Relaxed structures from a DFT study of Mn on Ag's site at the intrinsic stacking fault on (111) in Ag (Fm-3m)

They can include metastable forms and reference structures, such as a clean host or a free molecule. Learned potentials proposed many of the starting structures, and made any amorphous part.

A guest at one site (Ag131Mn, net moment 4.5 μB), relaxed in r2SCAN:
132
Lattice="8.7081 -5.0276 0 0 10.0552 0 0 0 26.0866" pbc="T T T"
Ag 2.903 0.008 0.005
Ag 1.458 2.51 0.005
Ag 4.347 2.51 0.005
Ag 5.805 -3.352 2.363
Ag 1.459 -0.824 2.363
Ag 4.346 -0.824 2.363
Ag 7.257 -0.838 2.363
Ag 0.016 1.676 2.363
Mn 2.903 1.676 2.363
Ag 5.79 1.676 2.363
Ag 1.459 4.176 2.363
Ag 4.346 4.176 2.363
Ag 7.257 4.19 2.363
Ag 0 6.703 2.363
Ag 2.903 6.703 2.363
Ag 7.257 -4.19 4.731
Ag 2.903 -1.676 4.734
Ag 5.806 -1.675 4.731
Ag 1.459 0.842 4.72
Ag 4.347 0.842 4.72
Ag 7.256 0.837 4.731
Ag 2.903 3.343 4.72
Ag 0 3.352 4.734
Ag 5.805 3.352 4.734
Ag 1.452 5.865 4.731
Ag 4.353 5.865 4.731
Ag 0 8.38 4.731
Ag 4.354 -2.514 7.102
Ag 7.257 -2.514 7.102
Ag 0 0 7.102
Ag 2.903 0.001 7.101
Ag 5.805 0 7.102
Ag 1.452 2.513 7.101
Ag 4.353 2.513 7.101
Ag 7.257 2.513 7.102
Ag 0 5.028 7.102
Ag 2.903 5.028 7.102
Ag 5.805 5.028 7.102
Ag 1.451 7.542 7.102
Ag 5.805 -3.352 9.474
Ag 1.451 -0.838 9.471
Ag 4.354 -0.838 9.471
Ag 7.258 -0.838 9.474
Ag 0 1.676 9.471
Ag 2.903 1.676 9.472
Ag 5.806 1.676 9.471
Ag 1.451 4.19 9.471
Ag 4.354 4.19 9.471
Ag 7.256 4.189 9.474
Ag 0 6.703 9.474
Ag 2.903 6.705 9.474
Ag 7.258 -4.189 11.846
Ag 2.903 -1.675 11.847
Ag 5.805 -1.675 11.846
Ag 1.451 0.838 11.845
Ag 4.354 0.838 11.845
Ag 7.256 0.838 11.846
Ag 0.001 3.351 11.847
Ag 2.903 3.352 11.845
Ag 5.805 3.351 11.847
Ag 1.451 5.865 11.846
Ag 4.354 5.865 11.846
Ag 0.001 8.38 11.846
Ag 5.805 -3.352 14.225
Ag 1.451 -0.837 14.225
Ag 4.354 -0.837 14.225
Ag 7.257 -0.838 14.225
Ag 0 1.675 14.225
Ag 2.903 1.676 14.223
Ag 5.805 1.675 14.225
Ag 1.452 4.19 14.225
Ag 4.353 4.19 14.225
Ag 7.256 4.189 14.225
Ag 0 6.703 14.225
Ag 2.903 6.704 14.225
Ag 7.257 -4.19 16.599
Ag 2.903 -1.675 16.599
Ag 5.806 -1.676 16.599
Ag 1.453 0.839 16.6
Ag 4.353 0.839 16.6
Ag 7.257 0.838 16.599
Ag 0.001 3.351 16.599
Ag 2.903 3.35 16.6
Ag 5.805 3.351 16.599
Ag 1.452 5.866 16.599
Ag 4.354 5.866 16.599
Ag 0 8.38 16.599
Ag 4.354 -2.513 18.969
Ag 7.258 -2.514 18.969
Ag 0.001 0 18.969
Ag 2.903 0 18.971
Ag 5.805 0 18.969
Ag 1.451 2.514 18.971
Ag 4.354 2.514 18.971
Ag 7.256 2.514 18.969
Ag 0.001 5.027 18.969
Ag 2.903 5.027 18.969
Ag 5.805 5.027 18.969
Ag 1.452 7.542 18.969
Ag 5.805 -3.352 21.338
Ag 1.451 -0.838 21.341
Ag 4.354 -0.838 21.341
Ag 7.256 -0.837 21.338
Ag 0 1.676 21.341
Ag 2.903 1.676 21.34
Ag 5.806 1.676 21.341
Ag 1.451 4.19 21.341
Ag 4.354 4.19 21.341
Ag 7.258 4.19 21.338
Ag 0 6.703 21.338
Ag 2.903 6.702 21.338
Ag 7.257 -4.189 23.71
Ag 2.903 -1.676 23.71
Ag 5.805 -1.676 23.71
Ag 1.452 0.838 23.711
Ag 4.353 0.838 23.711
Ag 7.257 0.838 23.71
Ag 0 3.352 23.71
Ag 2.903 3.351 23.711
Ag 5.805 3.352 23.71
Ag 1.451 5.865 23.71
Ag 4.354 5.865 23.71
Ag 0 8.379 23.71
Ag 4.353 -2.514 26.081
Ag 7.257 -2.513 26.081
Ag 0 0 26.078
Ag 5.805 0 26.078
Ag 7.256 2.514 26.081
Ag 0 5.027 26.081
Ag 2.903 5.028 26.078
Ag 5.806 5.027 26.081
Ag 1.452 7.541 26.081

A guest at one site (Ag131Mn, net moment 4.6 μB), relaxed in r2SCAN:
132
Lattice="8.7081 -5.0276 0 0 10.0552 0 0 0 26.0866" pbc="T T T"
Ag 5.806 -3.352 2.363
Ag 1.451 -0.838 2.364
Ag 4.354 -0.838 2.363
Ag 7.258 -0.838 2.363
Ag 0 1.676 2.364
Ag 2.903 1.676 2.364
Ag 5.805 1.675 2.363
Ag 1.451 4.189 2.363
Ag 4.353 4.189 2.363
Ag 7.257 4.19 2.363
Ag 0 6.704 2.363
Ag 2.903 6.704 2.363
Ag 7.257 -4.19 4.735
Ag 2.903 -1.676 4.735
Ag 5.805 -1.676 4.732
Ag 1.451 0.838 4.734
Ag 4.354 0.838 4.735
Ag 7.257 0.838 4.732
Ag 0 3.352 4.735
Ag 2.903 3.352 4.735
Ag 5.806 3.352 4.732
Ag 1.451 5.865 4.732
Ag 4.354 5.866 4.732
Ag 0 8.38 4.735
Ag 4.354 -2.514 7.103
Ag 7.257 -2.514 7.104
Ag 0.001 0 7.106
Ag 2.902 0 7.106
Ag 5.805 0 7.103
Ag 1.451 2.513 7.106
Ag 4.354 2.514 7.104
Ag 7.257 2.514 7.103
Ag 0 5.027 7.103
Ag 2.903 5.027 7.103
Ag 5.806 5.028 7.103
Ag 1.451 7.542 7.104
Ag 5.805 -3.351 9.473
Ag 1.451 -0.829 9.487
Ag 4.354 -0.838 9.473
Ag 7.256 -0.838 9.473
Ag 0.008 1.671 9.487
Ag 2.895 1.671 9.487
Ag 5.805 1.677 9.473
Ag 1.451 4.19 9.473
Ag 4.355 4.189 9.473
Ag 7.257 4.19 9.473
Ag 0.001 6.703 9.473
Ag 2.902 6.703 9.473
Ag 7.272 -4.19 11.847
Ag 2.895 -1.663 11.847
Ag 5.806 -1.676 11.847
Mn 1.451 0.838 11.849
Ag 4.339 0.838 11.847
Ag 7.257 0.838 11.846
Ag 0.008 3.338 11.847
Ag 2.895 3.338 11.847
Ag 5.805 3.351 11.847
Ag 1.451 5.866 11.847
Ag 4.354 5.866 11.846
Ag 0.008 8.393 11.847
Ag 5.805 -3.351 14.225
Ag 1.451 -0.83 14.211
Ag 4.353 -0.837 14.225
Ag 7.256 -0.838 14.225
Ag 0.006 1.672 14.211
Ag 2.896 1.672 14.211
Ag 5.806 1.677 14.225
Ag 1.451 4.189 14.225
Ag 4.355 4.19 14.225
Ag 7.258 4.19 14.225
Ag 0.001 6.703 14.225
Ag 2.902 6.703 14.225
Ag 7.257 -4.189 16.599
Ag 2.902 -1.676 16.599
Ag 5.805 -1.676 16.598
Ag 1.451 0.838 16.596
Ag 4.354 0.839 16.599
Ag 7.257 0.838 16.598
Ag -0.001 3.351 16.599
Ag 2.904 3.351 16.599
Ag 5.806 3.352 16.598
Ag 1.451 5.865 16.598
Ag 4.354 5.866 16.598
Ag 0.001 8.379 16.599
Ag 4.355 -2.514 18.969
Ag 7.257 -2.514 18.968
Ag 0 0 18.967
Ag 2.902 0 18.967
Ag 5.806 -0.001 18.969
Ag 1.451 2.513 18.967
Ag 4.354 2.514 18.968
Ag 7.256 2.514 18.969
Ag 0 5.028 18.969
Ag 2.902 5.028 18.969
Ag 5.805 5.027 18.969
Ag 1.451 7.541 18.968
Ag 5.806 -3.352 21.339
Ag 1.451 -0.838 21.338
Ag 4.353 -0.838 21.338
Ag 7.257 -0.838 21.339
Ag 0 1.676 21.338
Ag 2.903 1.676 21.338
Ag 5.805 1.675 21.339
Ag 1.451 4.189 21.338
Ag 4.353 4.189 21.339
Ag 7.257 4.19 21.338
Ag 0 6.704 21.339
Ag 2.903 6.704 21.339
Ag 7.257 -4.19 23.709
Ag 2.903 -1.676 23.709
Ag 5.805 -1.676 23.709
Ag 1.451 0.838 23.707
Ag 4.354 0.838 23.709
Ag 7.257 0.838 23.709
Ag 0 3.352 23.709
Ag 2.902 3.352 23.709
Ag 5.805 3.352 23.709
Ag 1.451 5.866 23.709
Ag 4.354 5.866 23.709
Ag 0 8.38 23.709
Ag 4.354 -2.514 26.08
Ag 7.257 -2.514 26.079
Ag 0.001 0.001 26.08
Ag 2.902 0.001 26.08
Ag 5.805 0 26.08
Ag 1.451 2.513 26.08
Ag 4.354 2.514 26.079
Ag 7.257 2.514 26.08
Ag 0 5.027 26.08
Ag 2.902 5.027 26.08
Ag 5.806 5.027 26.08
Ag 1.451 7.542 26.079

A guest at one site (Ag131Mn, net moment 4.5 μB), relaxed in r2SCAN:
132
Lattice="8.7081 -5.0276 0 0 10.0552 0 0 0 26.0866" pbc="T T T"
Ag 5.805 -3.352 2.362
Ag 1.451 -0.838 2.365
Ag 4.354 -0.838 2.365
Ag 7.256 -0.837 2.362
Ag 0 1.676 2.365
Ag 2.903 1.676 2.364
Ag 5.806 1.676 2.365
Ag 1.451 4.19 2.365
Ag 4.354 4.19 2.365
Ag 7.258 4.19 2.362
Ag 0 6.703 2.362
Ag 2.903 6.703 2.362
Ag 7.257 -4.189 4.733
Ag 2.903 -1.676 4.734
Ag 5.805 -1.676 4.733
Ag 1.452 0.838 4.735
Ag 4.353 0.838 4.735
Ag 7.257 0.838 4.733
Ag 0 3.352 4.734
Ag 2.903 3.351 4.735
Ag 5.805 3.352 4.734
Ag 1.451 5.865 4.733
Ag 4.354 5.865 4.733
Ag 0 8.379 4.733
Ag 4.353 -2.514 7.104
Ag 7.257 -2.513 7.104
Ag 0 0 7.101
Ag 2.903 0.009 7.116
Ag 5.806 0 7.101
Ag 1.459 2.51 7.116
Ag 4.347 2.51 7.116
Ag 7.256 2.514 7.104
Ag 0 5.027 7.104
Ag 2.903 5.028 7.101
Ag 5.806 5.027 7.104
Ag 1.452 7.542 7.104
Ag 5.805 -3.352 9.472
Ag 1.459 -0.824 9.473
Ag 4.346 -0.824 9.473
Ag 7.257 -0.838 9.473
Ag 0.016 1.676 9.473
Mn 2.903 1.676 9.474
Ag 5.79 1.676 9.473
Ag 1.459 4.176 9.473
Ag 4.346 4.176 9.473
Ag 7.256 4.189 9.473
Ag 0 6.703 9.472
Ag 2.903 6.704 9.473
Ag 7.257 -4.19 11.845
Ag 2.903 -1.675 11.849
Ag 5.806 -1.675 11.845
Ag 1.458 0.842 11.834
Ag 4.348 0.842 11.834
Ag 7.256 0.837 11.845
Ag 2.903 3.344 11.834
Ag 0 3.351 11.849
Ag 5.805 3.351 11.849
Ag 1.452 5.865 11.845
Ag 4.353 5.865 11.845
Ag 0 8.38 11.845
Ag 5.805 -3.352 14.223
Ag 1.451 -0.837 14.225
Ag 4.355 -0.837 14.225
Ag 7.256 -0.838 14.223
Ag 0 1.675 14.225
Ag 2.903 1.676 14.222
Ag 5.805 1.675 14.225
Ag 1.452 4.19 14.225
Ag 4.353 4.19 14.225
Ag 7.257 4.19 14.223
Ag 0 6.703 14.223
Ag 2.903 6.703 14.223
Ag 7.256 -4.19 16.599
Ag 5.806 -1.676 16.599
Ag 8.707 -1.675 16.598
Ag 1.452 0.838 16.598
Ag 4.354 0.838 16.598
Ag 7.257 0.838 16.599
Ag 2.903 3.351 16.598
Ag 5.806 3.352 16.598
Ag 1.451 5.866 16.599
Ag 4.354 5.866 16.599
Ag 0 8.379 16.599
Ag 2.903 8.378 16.598
Ag 4.354 -2.513 18.969
Ag 7.257 -2.514 18.969
Ag 0 0 18.968
Ag 2.903 0 18.968
Ag 5.805 0 18.968
Ag 1.451 2.514 18.968
Ag 4.354 2.514 18.968
Ag 7.256 2.513 18.969
Ag 0.001 5.027 18.969
Ag 2.903 5.027 18.968
Ag 5.805 5.027 18.969
Ag 1.451 7.542 18.969
Ag 5.805 -3.352 21.339
Ag 1.451 -0.837 21.339
Ag 4.354 -0.837 21.339
Ag 7.257 -0.838 21.339
Ag 0 1.675 21.339
Ag 2.903 1.676 21.337
Ag 5.805 1.675 21.339
Ag 1.452 4.19 21.339
Ag 4.353 4.19 21.339
Ag 7.257 4.19 21.339
Ag 0 6.703 21.339
Ag 2.903 6.704 21.339
Ag 7.257 -4.19 23.709
Ag 2.903 -1.675 23.709
Ag 5.805 -1.676 23.709
Ag 1.452 0.839 23.709
Ag 4.353 0.839 23.709
Ag 7.257 0.838 23.709
Ag 0.001 3.351 23.709
Ag 2.903 3.351 23.709
Ag 5.805 3.351 23.709
Ag 1.452 5.866 23.709
Ag 4.354 5.866 23.709
Ag 0 8.379 23.709
Ag 4.354 -2.513 26.08
Ag 7.257 -2.514 26.08
Ag 0.001 0 26.079
Ag 2.903 0 26.081
Ag 5.805 0 26.079
Ag 1.451 2.514 26.081
Ag 4.354 2.514 26.081
Ag 7.256 2.514 26.08
Ag 0.001 5.027 26.08
Ag 2.903 5.027 26.079
Ag 5.805 5.027 26.08
Ag 1.451 7.542 26.08

A guest at one site (Ag131Mn, net moment 4.5 μB), relaxed in r2SCAN:
132
Lattice="8.7081 -5.0276 0 0 10.0552 0 0 0 26.0866" pbc="T T T"
Ag 5.806 -3.352 2.364
Ag 1.45 -0.837 2.365
Ag 4.354 -0.838 2.363
Ag 7.256 -0.838 2.363
Ag 0 1.675 2.365
Ag 2.903 1.676 2.364
Ag 5.806 1.676 2.363
Ag 1.452 4.189 2.363
Ag 4.354 4.19 2.363
Ag 7.258 4.19 2.365
Ag 0 6.704 2.364
Ag 2.902 6.703 2.363
Ag 7.264 -4.194 4.746
Ag 2.903 -1.676 4.732
Ag 5.805 -1.676 4.734
Ag 1.444 0.834 4.746
Ag 4.354 0.838 4.734
Ag 7.257 0.838 4.734
Ag 0 3.352 4.732
Ag 2.903 3.351 4.734
Ag 5.805 3.352 4.732
Ag 1.451 5.866 4.734
Ag 4.355 5.866 4.734
Ag 0 8.388 4.746
Ag 4.354 -2.514 7.103
Ag 7.265 -2.528 7.103
Mn 0 0 7.102
Ag 2.887 0 7.103
Ag 5.805 0 7.103
Ag 1.443 2.5 7.103
Ag 4.354 2.514 7.103
Ag 7.265 2.528 7.103
Ag 0 5.028 7.103
Ag 2.903 5.028 7.103
Ag 5.821 5.028 7.103
Ag 1.443 7.555 7.103
Ag 5.805 -3.352 9.474
Ag 1.444 -0.834 9.46
Ag 4.354 -0.838 9.472
Ag 7.257 -0.838 9.472
Ag 0 1.668 9.46
Ag 2.903 1.676 9.474
Ag 5.805 1.676 9.472
Ag 1.451 4.19 9.472
Ag 4.354 4.189 9.472
Ag 7.264 4.194 9.46
Ag 0 6.703 9.474
Ag 2.903 6.704 9.472
Ag 7.258 -4.19 11.845
Ag 2.903 -1.676 11.846
Ag 5.806 -1.676 11.846
Ag 1.45 0.837 11.845
Ag 4.354 0.837 11.846
Ag 7.256 0.838 11.846
Ag 0 3.352 11.846
Ag 2.902 3.352 11.846
Ag 5.806 3.352 11.846
Ag 1.452 5.866 11.846
Ag 4.354 5.865 11.846
Ag 0 8.381 11.845
Ag 5.805 -3.351 14.224
Ag 1.451 -0.838 14.224
Ag 4.354 -0.838 14.225
Ag 7.256 -0.838 14.225
Ag 0 1.676 14.224
Ag 2.903 1.676 14.224
Ag 5.805 1.675 14.225
Ag 1.452 4.19 14.225
Ag 4.354 4.19 14.225
Ag 7.257 4.19 14.224
Ag 0 6.703 14.224
Ag 2.903 6.703 14.225
Ag 7.257 -4.19 16.598
Ag 2.902 -1.676 16.598
Ag 5.806 -1.676 16.599
Ag 1.451 0.838 16.598
Ag 4.354 0.838 16.599
Ag 7.257 0.839 16.599
Ag 0 3.351 16.598
Ag 2.902 3.352 16.599
Ag 5.806 3.352 16.598
Ag 1.451 5.866 16.599
Ag 4.354 5.865 16.599
Ag 0 8.379 16.598
Ag 4.354 -2.514 18.969
Ag 7.257 -2.514 18.969
Ag 0 0 18.967
Ag 2.902 -0.001 18.969
Ag 5.805 0 18.969
Ag 1.451 2.514 18.969
Ag 4.354 2.514 18.969
Ag 7.256 2.514 18.969
Ag 0 5.028 18.969
Ag 2.903 5.028 18.969
Ag 5.806 5.027 18.969
Ag 1.452 7.542 18.969
Ag 5.806 -3.352 21.339
Ag 1.45 -0.837 21.339
Ag 4.354 -0.838 21.339
Ag 7.257 -0.838 21.339
Ag 0 1.675 21.339
Ag 2.902 1.676 21.339
Ag 5.805 1.676 21.339
Ag 1.451 4.19 21.339
Ag 4.354 4.19 21.339
Ag 7.258 4.19 21.339
Ag 0 6.704 21.339
Ag 2.903 6.704 21.339
Ag 7.257 -4.19 23.711
Ag 2.902 -1.675 23.709
Ag 5.806 -1.676 23.71
Ag 1.451 0.838 23.711
Ag 4.353 0.838 23.71
Ag 7.257 0.839 23.71
Ag 0 3.351 23.709
Ag 2.902 3.351 23.71
Ag 5.806 3.352 23.709
Ag 1.451 5.866 23.71
Ag 4.355 5.865 23.71
Ag 0 8.379 23.711
Ag 4.353 -2.513 26.078
Ag 7.257 -2.514 26.081
Ag 0 0 26.08
Ag 2.903 0 26.081
Ag 5.805 0 26.078
Ag 1.451 2.514 26.081
Ag 4.355 2.514 26.078
Ag 7.257 2.514 26.081
Ag 0 5.027 26.078
Ag 2.903 5.028 26.078
Ag 5.805 5.028 26.081
Ag 1.452 7.541 26.081

A guest at one site (Ag131Mn, net moment 4.5 μB), relaxed in r2SCAN:
132
Lattice="8.7081 -5.0276 0 0 10.0552 0 0 0 26.0866" pbc="T T T"
Ag 1.444 -0.834 2.35
Ag 0 1.668 2.35
Ag 7.264 4.194 2.35
Ag 5.805 -3.352 2.364
Ag 4.354 -0.838 2.361
Ag 7.257 -0.838 2.361
Ag 2.903 1.676 2.364
Ag 5.805 1.676 2.361
Ag 1.451 4.19 2.361
Ag 4.354 4.189 2.361
Ag 0 6.703 2.364
Ag 2.903 6.704 2.361
Ag 7.258 -4.19 4.731
Ag 2.903 -1.676 4.732
Ag 5.806 -1.676 4.732
Ag 1.45 0.837 4.731
Ag 4.354 0.838 4.732
Ag 7.256 0.838 4.732
Ag 0 3.352 4.732
Ag 2.902 3.352 4.732
Ag 5.805 3.352 4.732
Ag 1.452 5.866 4.732
Ag 4.354 5.865 4.732
Ag 0 8.38 4.731
Ag 4.355 -2.514 7.104
Ag 7.257 -2.514 7.101
Ag 0 0 7.102
Ag 2.903 0 7.101
Ag 5.805 0 7.104
Ag 1.452 2.514 7.101
Ag 4.353 2.513 7.104
Ag 7.257 2.514 7.101
Ag 0 5.029 7.104
Ag 2.903 5.028 7.104
Ag 5.805 5.028 7.101
Ag 1.451 7.541 7.101
Ag 5.806 -3.352 9.473
Ag 1.451 -0.838 9.471
Ag 4.353 -0.838 9.472
Ag 7.257 -0.839 9.472
Ag 0 1.676 9.471
Ag 2.902 1.676 9.473
Ag 5.806 1.676 9.472
Ag 1.451 4.189 9.472
Ag 4.355 4.19 9.472
Ag 7.257 4.19 9.471
Ag 0 6.704 9.473
Ag 2.902 6.704 9.472
Ag 7.258 -4.19 11.846
Ag 2.902 -1.676 11.847
Ag 5.805 -1.676 11.846
Ag 1.45 0.837 11.846
Ag 4.354 0.838 11.846
Ag 7.257 0.838 11.846
Ag 0 3.351 11.847
Ag 2.903 3.352 11.846
Ag 5.806 3.352 11.847
Ag 1.451 5.865 11.846
Ag 4.354 5.866 11.846
Ag 0 8.38 11.846
Ag 5.806 -3.352 14.225
Ag 1.45 -0.837 14.226
Ag 4.354 -0.838 14.225
Ag 7.257 -0.838 14.225
Ag 0 1.675 14.226
Ag 2.902 1.676 14.225
Ag 5.805 1.676 14.225
Ag 1.451 4.19 14.225
Ag 4.354 4.19 14.225
Ag 7.258 4.19 14.226
Ag 0 6.704 14.225
Ag 2.903 6.703 14.225
Ag 7.257 -4.19 16.601
Ag 2.902 -1.676 16.599
Ag 5.806 -1.676 16.6
Ag 1.451 0.838 16.601
Ag 4.353 0.838 16.6
Ag 7.257 0.839 16.6
Ag 0 3.351 16.599
Ag 2.902 3.351 16.6
Ag 5.806 3.352 16.599
Ag 1.451 5.866 16.6
Ag 4.355 5.865 16.6
Ag 0 8.379 16.601
Ag 4.353 -2.513 18.968
Ag 7.257 -2.514 18.971
Ag 0 0 18.97
Ag 2.903 0 18.971
Ag 5.805 0 18.968
Ag 1.451 2.514 18.971
Ag 4.355 2.514 18.968
Ag 7.257 2.514 18.971
Ag 0 5.027 18.968
Ag 2.903 5.028 18.968
Ag 5.805 5.028 18.971
Ag 1.452 7.541 18.971
Ag 5.805 -3.352 21.34
Ag 1.45 -0.837 21.341
Ag 4.354 -0.838 21.34
Ag 7.256 -0.838 21.34
Ag 0 1.675 21.341
Ag 2.903 1.676 21.34
Ag 5.806 1.676 21.34
Ag 1.452 4.189 21.34
Ag 4.354 4.19 21.34
Ag 7.258 4.19 21.341
Ag 0 6.704 21.34
Ag 2.902 6.703 21.34
Ag 7.264 -4.194 23.722
Ag 2.903 -1.676 23.708
Ag 5.805 -1.676 23.71
Ag 1.444 0.834 23.722
Ag 4.354 0.838 23.71
Ag 7.257 0.838 23.71
Ag 0 3.352 23.708
Ag 2.903 3.351 23.71
Ag 5.805 3.352 23.708
Ag 1.451 5.866 23.71
Ag 4.354 5.866 23.71
Ag 0 8.388 23.722
Ag 4.354 -2.514 26.079
Ag 7.265 -2.527 26.079
Mn 0 0 26.079
Ag 2.887 0 26.079
Ag 5.805 0 26.079
Ag 1.444 2.5 26.079
Ag 4.354 2.514 26.079
Ag 7.265 2.527 26.079
Ag 0 5.028 26.079
Ag 2.903 5.028 26.079
Ag 5.821 5.028 26.079
Ag 1.444 7.555 26.079
